Monoclinic Ba2Sr2AgAuO4F2 from first principles

Ba2Sr2AgAuO4F2 was built from Ba2CuO2F (R-3m; itself a constructed crystal) by replacing Cu by Au, then replacing 50% of the Au by Ag in an ordered pattern, then making a 4 + 4 superlattice of Ba and Sr (001) planes (on the ordered crystal's own axes).

HSE06: hybrid DFT (our DFT code), gave the structure
r2SCAN: meta-GGA DFT (our DFT code), relaxed for itself
HISS+SOC: hybrid DFT (our DFT code), at the HSE06 geometry

Computing times, on virtual CPUs of a shared AMD EPYC server
Method | k-points | One run
HSE06 (our DFT code) | 5×5×2 | 88 s on 8 CPUs
r2SCAN (our DFT code) | 5×5×2 | 2 min on 2 CPUs
mBJ (VASP) | 5×5×2 | not given
HLE17 (VASP) | 5×5×2 | not given
HISS+SOC (our DFT code) | 4×4×1 | 6.8 min on 12 CPUs
One run is the wall time to compute the 24-atom cell from scratch, at fixed geometry with those k-points, plus any analysis of its bands, orbitals and charges, which differs between methods. Semilocal runs correct the energies, forces and stresses of HISS+SOC (our DFT code) for a coarse k-mesh, and a single run's time leaves them out.

HISS is a doubly range-separated hybrid on PBE, with exact exchange only at middle range.

data_Ba2Sr2AgAuO4F2
_symmetry_space_group_name_H-M 'C2/m'
_symmetry_Int_Tables_number 12
_cell_length_a 17.898
_cell_length_b 4.045
_cell_length_c 14.144
_cell_angle_alpha 90
_cell_angle_beta 97.14
_cell_angle_gamma 90
loop_
_atom_site_label
_atom_site_fract_x
_atom_site_fract_y
_atom_site_fract_z
O1 0.1144 0 0.7838
O2 0.115 0 0.2523
O3 0.6129 0 0.0189
O4 0.3873 0 0.4823
F1 0.2473 0 0.1097
F2 0.2564 0 0.6454
Ag1 0.0003 0 0.2296
Au1 0 0.5 0
Au2 0 0.5 0.5
Sr1 0.6562 0 0.1845
Ba1 0.3476 0 0.3012
Sr2 0.8463 0 0.0495
Ba2 0.1501 0 0.4279

Method | Band gap (eV) | Formation energy (eV/atom) | Volume per atom (Å³) | Harmonic-mean electron mass (m_e)
HSE06 | 3.71 | −2.379 | 21.17 | 1.357
r2SCAN | 2.65 | −2.516 | 20.85 | 1.516
HISS+SOC | 3.99 | n/a | n/a | 1.208

In HSE06 the gap is indirect. mBJ in the program VASP disagrees on the harmonic-mean electron mass, giving 2.067 m_e.

At 0 K, PBEsol in our DFT code finds no imaginary vibration at the zone centre.